Relaxed point defects in Sc2O2Te (P21/m)

Each is one defect in a periodic cell, named by the atoms that it adds and removes. Nearby atoms may have rearranged, and its site needn't be the most stable one. Unless it was free, the lattice is the bulk crystal's, which may come from another functional.

One interstitial H atom (HO24Sc24Te12, charge +1), loosely relaxed in r2SCAN+rVV10:
61
Lattice="6.3627 -7.7082 -0.0014 2.0001 7.7082 -6.8906 4.3627 7.7082 6.8892" pbc="T T T"
O 7.94 0.958 -6.076
Te 4.418 2.884 -5.255
Te 4.416 6.743 -5.238
O 7.659 -0.961 -4.272
O 7.657 2.885 -4.286
Sc 8.485 0.961 -4.106
Sc 2.17 4.834 -4.051
Sc 8.522 4.801 -4.098
Sc 6.205 6.724 -2.855
Sc 6.152 -0.966 -2.836
Sc 6.16 2.889 -2.843
O 7.015 -2.889 -2.628
O 7.012 0.966 -2.63
O 7.033 4.806 -2.635
O 7.018 8.668 -2.643
Te 3.902 0.987 -1.656
Te 10.257 4.835 -1.665
Te 3.859 8.517 -1.672
Te 3.895 4.871 -1.645
H 4.056 10.36 -1.608
O 6.707 10.592 -0.855
O 6.745 -4.824 -0.845
O 6.717 -0.965 -0.844
O 6.715 2.892 -0.844
O 6.727 6.744 -0.849
Sc 7.512 -2.888 -0.568
Sc 1.162 0.955 -0.571
Sc 7.503 4.814 -0.558
Sc 7.523 8.669 -0.566
Sc 7.533 12.522 -0.563
Sc 7.462 0.957 -0.547
Sc 5.152 -4.823 0.533
Sc 5.142 -0.976 0.546
Sc 5.155 2.894 0.56
Sc 5.189 6.735 0.592
Sc 11.533 6.739 0.555
Sc 5.215 10.613 0.626
O 5.941 -2.899 0.822
O 5.924 0.96 0.841
O 5.955 4.814 0.846
O 5.947 8.674 0.84
O 5.965 12.529 0.846
Te 8.791 -0.972 1.646
Te 8.814 2.87 1.606
Te 8.787 6.733 1.634
Te 2.421 2.868 1.694
O 5.686 -0.977 2.607
O 5.723 2.89 2.616
O 5.7 6.744 2.632
O 5.697 10.604 2.648
Sc 6.54 0.943 2.817
Sc 6.563 4.822 2.824
Sc 6.548 8.669 2.833
Sc 4.244 2.904 4.021
Sc 4.188 6.748 4.048
Sc 10.532 2.886 4.061
O 5.043 4.816 4.253
O 5.026 8.666 4.256
Te 8.265 0.919 5.221
Te 8.271 4.801 5.228
O 4.737 6.733 6.041

One interstitial H atom (HO24Sc24Te12, charge -1), loosely relaxed in r2SCAN+rVV10:
61
Lattice="6.3627 -7.7082 -0.0014 2.0001 7.7082 -6.8906 4.3627 7.7082 6.8892" pbc="T T T"
O 7.985 0.998 -6.044
Te 4.353 6.766 -5.264
Te 4.463 2.919 -5.224
O 7.674 -0.934 -4.274
O 7.731 2.953 -4.244
Sc 8.549 1.013 -4.063
Sc 2.179 4.845 -4.065
Sc 8.517 5.074 -4.004
H 8.886 6.751 -2.914
Sc 6.194 -0.936 -2.849
Sc 6.227 2.928 -2.832
Sc 6.106 6.747 -2.802
O 7.033 -2.869 -2.637
O 7.043 0.991 -2.635
O 7.016 4.865 -2.594
O 7.01 8.633 -2.592
Te 3.917 0.995 -1.656
Te 3.919 4.814 -1.656
Te 3.921 8.667 -1.651
Te 10.332 4.75 -1.61
O 6.773 -0.942 -0.875
O 6.797 -4.792 -0.837
O 6.778 2.908 -0.835
O 6.72 6.741 -0.808
O 6.797 10.588 -0.825
Sc 7.553 -2.859 -0.553
Sc 7.548 0.978 -0.551
Sc 7.558 8.652 -0.553
Sc 1.19 0.982 -0.543
Sc 7.557 4.836 -0.548
Sc 7.542 12.536 -0.545
Sc 5.108 -0.948 0.432
Sc 11.55 6.771 0.544
Sc 5.236 -4.761 0.594
Sc 5.236 2.857 0.616
Sc 5.194 6.738 0.584
Sc 5.196 10.606 0.554
O 6.004 -2.842 0.821
O 6 0.946 0.828
O 5.97 12.537 0.842
O 5.983 4.808 0.864
O 5.977 8.673 0.85
Te 8.805 -0.951 1.642
Te 2.488 2.883 1.647
Te 8.806 6.741 1.636
Te 8.829 2.912 1.653
O 5.332 -0.954 2.418
O 5.691 6.742 2.638
O 5.714 10.61 2.634
O 5.729 2.856 2.664
Sc 6.543 4.784 2.846
Sc 6.542 8.678 2.832
Sc 6.517 0.725 2.896
Sc 4.217 2.872 4.072
Sc 10.563 2.905 4.069
Sc 4.186 6.749 4.075
O 5.045 4.816 4.276
O 5.047 8.68 4.269
Te 8.281 4.825 5.232
Te 8.342 1.057 5.291
O 4.758 6.76 6.046

One interstitial H atom (HO24Sc24Te12, atomic moments summing to 0.6 μB), relaxed in r2SCAN+rVV10:
61
Lattice="6.3627 -7.7082 -0.0014 2.0001 7.7082 -6.8906 4.3627 7.7082 6.8892" pbc="T T T"
O 7.933 0.975 -6.081
Te 4.426 2.887 -5.225
Te 4.41 6.732 -5.246
O 7.628 -0.958 -4.305
O 7.644 2.89 -4.283
Sc 8.473 0.961 -4.09
Sc 2.16 4.844 -4.077
Sc 8.516 4.802 -4.063
Sc 6.144 -0.961 -2.841
Sc 6.146 2.882 -2.831
Sc 6.167 6.715 -2.828
O 7.029 -2.871 -2.634
O 6.978 0.965 -2.638
O 7.015 4.796 -2.622
O 6.953 8.674 -2.612
Te 3.877 0.948 -1.668
Te 10.25 4.861 -1.665
Te 3.742 8.279 -1.707
Te 3.89 4.758 -1.646
H 4.687 10.021 -1.423
O 6.734 -4.8 -0.856
O 6.685 -0.968 -0.842
O 6.695 2.88 -0.832
O 6.733 6.727 -0.844
O 6.889 10.647 -0.829
Sc 7.506 -2.874 -0.563
Sc 1.15 0.987 -0.579
Sc 7.47 0.953 -0.554
Sc 7.514 4.796 -0.558
Sc 7.531 8.663 -0.567
Sc 7.582 12.585 -0.556
Sc 5.151 -4.808 0.543
Sc 11.515 6.758 0.526
Sc 5.225 10.659 0.495
Sc 5.142 -0.972 0.563
Sc 5.148 2.888 0.579
Sc 5.166 6.735 0.558
O 5.941 -2.89 0.84
O 5.943 4.812 0.845
O 5.919 8.694 0.776
O 5.984 12.561 0.812
O 5.911 0.957 0.859
Te 8.813 2.862 1.588
Te 8.767 6.751 1.639
Te 8.765 -0.986 1.654
Te 2.407 2.862 1.719
O 5.657 -0.971 2.635
O 5.69 2.901 2.646
O 5.673 6.769 2.601
O 5.679 10.631 2.6
Sc 6.484 0.961 2.841
Sc 6.532 4.831 2.819
Sc 6.51 8.704 2.785
Sc 10.537 2.913 4.033
Sc 4.172 6.772 4.041
Sc 4.199 2.947 4.118
O 5.013 8.699 4.233
O 5.04 4.862 4.26
Te 8.259 0.983 5.211
Te 8.291 4.807 5.202
O 4.735 6.779 6.027
